Relaxed surfaces of SrCoO3 (Pm-3m)

Miller indices refer to the conventional cell with roughly a = 3.8 Å. A slab's termination, or an adsorbate's site, needn't be the most stable one. Unless it was free, the lattice is the bulk crystal's, which may come from another functional.

A (100) slab (2 Co, 6 O and 2 Sr atoms, net moment 5.8 μB), relaxed in RPBE with the first 5 atoms held:
10
Lattice="3.8747 0 0 0 3.8747 0 0 0 21.2121" pbc="T T F"
O 1.937 0 6.357
O 0 1.937 6.357
Co 1.937 1.937 6.467
Sr 0 0 8.387
O 1.937 1.937 8.387
O 1.937 0 10.318
O 0 1.937 10.318
Co 1.937 1.937 10.349
Sr 0 0 12.03
O 1.937 1.937 12.266

A (100) slab (2 Co, 6 O and 2 Sr atoms, net moment 5.8 μB), relaxed in RPBE with the first 5 atoms held:
10
Lattice="3.8747 0 0 0 3.8747 0 0 0 21.2121" pbc="T T F"
O 1.937 1.937 6.463
Sr 0 0 6.686
O 1.937 0 8.387
O 0 1.937 8.387
Co 1.937 1.937 8.387
O 1.937 1.937 10.297
Sr 0 0 10.44
Co 1.937 1.937 12.24
O 1.937 0 12.346
O 0 1.937 12.346

A (100) slab with Cl added as an adsorbate (1 Cl, 4 Co, 12 O and 4 Sr atoms, net moment 12.3 μB), relaxed in RPBE with the first 10 atoms held:
21
Lattice="3.8747 3.8747 0 -3.8747 3.8747 0 0 0 21.2121" pbc="T T F"
O 0 1.937 6.357
O -1.937 3.875 6.357
O 1.937 3.875 6.357
O 0 5.812 6.357
Co -1.937 1.937 6.467
Co 1.937 1.937 6.467
Sr 0 0 8.387
O -1.937 1.937 8.387
O 1.937 1.937 8.387
Sr 0 3.875 8.387
O -2.17 3.875 10.177
Co -1.91 1.983 10.329
O 0.015 2.176 10.305
O 0.017 5.567 10.3
Co -1.908 5.773 10.331
O 2.181 3.87 10.389
O -1.919 2.094 12.117
O -1.913 5.657 12.12
Sr -0.001 0.003 12.251
Sr 0.141 3.875 12.251
Cl 2.012 3.892 14.493

A (100) slab with Cl added as an adsorbate (1 Cl, 4 Co, 12 O and 4 Sr atoms, net moment 12.5 μB), relaxed in RPBE with the first 10 atoms held:
21
Lattice="3.8747 3.8747 0 -3.8747 3.8747 0 0 0 21.2121" pbc="T T F"
O 0 1.937 6.357
O -1.937 3.875 6.357
O 1.937 3.875 6.357
O 0 5.812 6.357
Co -1.937 1.937 6.467
Co 1.937 1.937 6.467
Sr 0 0 8.387
O -1.937 1.937 8.387
O 1.937 1.937 8.387
Sr 0 3.875 8.387
O -0.012 1.943 10.213
O -1.932 3.863 10.213
Co 1.907 1.907 10.318
Co -1.922 1.953 10.336
O 1.929 3.882 10.368
O 0.007 5.803 10.368
O 1.816 1.816 12.097
O -1.869 2.005 12.172
Sr 3.864 3.864 12.187
Sr 0.06 3.934 12.252
Cl 2.714 2.714 14.527

A (100) slab (4 Co, 12 O and 4 Sr atoms, net moment 11.8 μB), relaxed in RPBE with the first 10 atoms held:
20
Lattice="3.8747 3.8747 0 -3.8747 3.8747 0 0 0 21.2121" pbc="T T F"
O 0 1.937 6.357
O -1.937 3.875 6.357
O 1.937 3.875 6.357
O 0 5.812 6.357
Co -1.937 1.937 6.467
Co 1.937 1.937 6.467
Sr 0 0 8.387
O -1.937 1.937 8.387
O 1.937 1.937 8.387
Sr 0 3.875 8.387
Co -1.937 1.938 10.348
O 0 1.928 10.317
O -1.929 3.875 10.317
O 1.927 3.875 10.317
Co -1.937 5.812 10.348
O 0 5.822 10.317
Sr 0.001 0 12.031
Sr 0.001 3.875 12.031
O -1.937 1.938 12.265
O 1.938 1.937 12.265
